Crystal record: Mg2F2IBr (P-6m2)

This crystal was modelled from MgFBr (P63/mmc; itself a randomly generated crystal) by making a 1 + 1 superlattice of Br and I (0001) planes (on the ordered crystal's own axes).

We optimised the atoms and lattice with plane-wave r2SCAN in VASP, keeping the symmetry. We then ran the hybrid HSE06@PBE (GPAW) on the result. For comparison we relaxed it with PBEsol (GPAW) and the machine-learned potential SevenNet-l3i5.

Computing times, on virtual CPUs of a shared Intel Xeon server
Method | k-points | One run
r2SCAN (VASP) | 6×6×4 | not given
r2SCAN (GPAW) | 6×6×4 | 2.2 min on 2 CPUs
PBEsol (GPAW) | 6×6×4 | 62 s on 2 CPUs
TPSS (Quantum ESPRESSO) | 6×6×4 | not given
HSE06@PBE (GPAW) | 4×4×2 | 66 s on 2 CPUs
SevenNet-l3i5 | n/a | under 1 s on 1 CPU
One run is the wall time to compute the 6-atom cell from scratch, at fixed geometry with those k-points, plus any analysis of its bands, orbitals and charges, which differs between methods.

A machine-learned potential finds that this structure, once disturbed, distorts and gains at least 71 meV per atom. Spin-orbit coupling is left out of the properties listed below, though the crystal holds I. The formation energy's elemental references include the Br2 molecule and the I2 molecule.

The crystal is hexagonal (P-6m2). Its primitive cell in fractional coordinates:
a, b, c = 4.86, 4.86, 7.442 Å; α, β, γ = 90°, 90°, 120°
F 0 0 0.0016
F 0 0 0.4984
Mg 0 0 0.25
Mg 0 0 0.75
I 0.6667 0.3333 0.75
Br 0.3333 0.6667 0.25

Property | r2SCAN | HSE06@PBE | PBEsol | SevenNet-l3i5
Band gap (eV) | 4.18 | 4.62 | 3.42 | n/a
Formation energy (eV/atom) | −2.541 | n/a | −2.297 | −2.297
Volume per atom (Å³) | 25.37 | n/a | 25.41 | 26.94
Harmonic-mean electron mass (m_e) | 0.371 | n/a | 0.351 | n/a
Harmonic-mean hole mass (m_e) | 1.45 | n/a | 1.37 | n/a

In r2SCAN the gap is direct; the valence edge is mainly I p and Br p; the conduction edge is mainly Mg s and Br s.

At 0 K, SevenNet-l3i5 finds almost no stiffness against one strain.